Relaxed structures from a DFT study of one N2 molecule in organosilicate glass (SiCOH) with one methyl group to each Si (modelled as Si22C22O33H66)

They can include metastable forms, forms that only their symmetry keeps from distorting, and reference structures, such as a clean host or a free molecule. Many lattices were held, and may come from another functional. Learned potentials proposed many of the starting structures, and made any amorphous part.

A cell of the film (22 C, 66 H, 33 O and 22 Si atoms), relaxed in r2SCAN+rVV10:
143
Lattice="11.8319 -0.1017 0.5703 -0.1065 12.2159 -0.0664 0.5727 -0.072 11.2829" pbc="T T T"
H 6.027 5.261 0.288
H 1.639 7.697 0.252
Si 1.708 0.922 0.403
H 2.606 6.226 0.487
O 5.178 1.817 0.678
H 11.245 1.624 0.801
H 8.299 4.301 0.839
O 11.59 5.081 0.823
H 4.763 6.379 0.802
O 1.222 11.62 0.782
C 1.903 6.913 0.966
C 5.357 5.515 1.115
Si 7.29 11.211 1.178
H 4.677 4.674 1.288
O 7.208 9.607 1.427
H 9.739 11.435 1.378
Si 0.415 5.988 1.514
H 9.018 0.77 1.703
O 2.099 1.797 1.722
Si 8.192 8.341 1.683
H 3.307 9.58 1.69
H 2.415 7.37 1.817
O 0.064 9.471 1.754
C 8.864 11.911 1.831
O 5.996 11.913 1.907
Si 5.611 1.238 2.126
Si 1.125 10.657 2.094
O 7.356 7.125 2.304
C 2.801 10.042 2.544
H 9.735 3.433 2.567
Si 6.288 5.952 2.637
O 6.822 2.119 2.701
O 0.828 4.904 2.653
O 11.121 6.875 2.714
O 9.341 8.8 2.733
H 3.432 10.874 2.881
H 8.931 11.758 2.914
O 4.317 1.319 3.111
Si 2.839 1.995 3.142
Si 10.862 8.415 3.162
O 7.098 4.701 3.262
O 0.478 11.5 3.334
H 2.761 9.314 3.363
C 9.382 3.08 3.541
O 2.961 3.575 3.479
H 5.863 9.755 3.602
H 9.736 2.053 3.675
Si 7.541 3.201 3.703
O 5.282 6.507 3.78
Si 1.857 4.72 3.893
O 2.681 6.105 4.146
O 1.965 1.326 4.319
H 9.866 3.708 4.3
H 6.951 8.659 4.46
C 6.305 9.533 4.577
Si 0.977 0.1 4.747
H 0.322 8.704 4.679
Si 4.084 6.538 4.865
H 6.93 10.386 4.864
C 11.091 8.608 4.979
H 10.663 9.549 5.337
H 5.874 2.708 5.447
C 6.962 2.829 5.424
C 0.907 4.236 5.395
O 3.936 8.08 5.364
H 10.688 1.271 5.487
H 10.605 7.79 5.518
H 12.051 3.316 5.736
O 1.675 11.364 5.716
H 7.402 1.89 5.782
H 0.318 5.084 5.764
Si 4.997 9.241 5.826
H 3.919 1.398 6.025
H 4.446 4.367 5.977
C 11.285 0.624 6.135
H 7.232 3.617 6.134
O 4.18 10.611 6.067
H 1.567 3.902 6.202
H 8.35 7.654 6.234
C 4.412 5.415 6.293
H 9.145 6.075 6.368
H 7.383 6.187 6.38
H 10.549 11.999 6.38
C 8.299 6.676 6.723
Si 2.956 11.447 6.743
H 5.36 5.647 6.788
C 3.642 0.979 6.995
H 11.542 1.194 7.034
H 3.622 5.513 7.044
H 7.26 11.537 7.122
O 5.682 8.755 7.219
H 2.877 1.623 7.445
H 9.596 3.263 7.417
H 4.527 0.994 7.638
H 8.462 10.514 7.927
H 1.64 5.682 8.027
C 7.888 11.444 8.016
H 8.699 0.064 8.093
H 8.236 2.468 8.23
H 2.072 9.672 8.205
C 9.246 2.867 8.377
C 2.466 10.684 8.352
Si 8.356 6.856 8.558
H 9.9 2.033 8.653
H 4.464 3.078 8.69
Si 5.787 8.597 8.829
H 1.685 11.272 8.845
H 1.848 4.133 8.857
C 1.72 5.209 9.012
O 9.733 7.626 8.96
H 3.315 10.636 9.042
O 7.128 7.74 9.135
H 3.395 8.02 9.147
O 8.297 5.399 9.285
H 11.492 9.999 9.261
H 4.48 6.632 9.383
H 2.618 5.596 9.498
O 5.909 10.068 9.519
Si 6.834 11.406 9.525
O 5.962 0.491 9.627
H 5.912 3.609 9.561
C 4.36 7.707 9.552
C 4.925 3.146 9.679
Si 9.272 4.15 9.708
O 10.803 4.703 9.836
H 0.554 1.051 9.946
C 10.999 9.826 10.222
H 4.32 3.826 10.29
Si 10.477 8.07 10.34
H 10.128 10.489 10.274
Si 5.052 1.508 10.508
H 1.067 2.648 10.54
Si 12.029 5.48 10.542
O 11.769 7.094 10.533
H 4.34 7.874 10.632
O 3.591 0.817 10.717
C 0.845 1.62 10.836
O 7.765 11.422 10.86
H 11.699 10.098 11.019
C 8.764 3.469 11.341
H 7.736 3.099 11.366
H 9.424 2.632 11.601
O 9.446 7.804 11.575
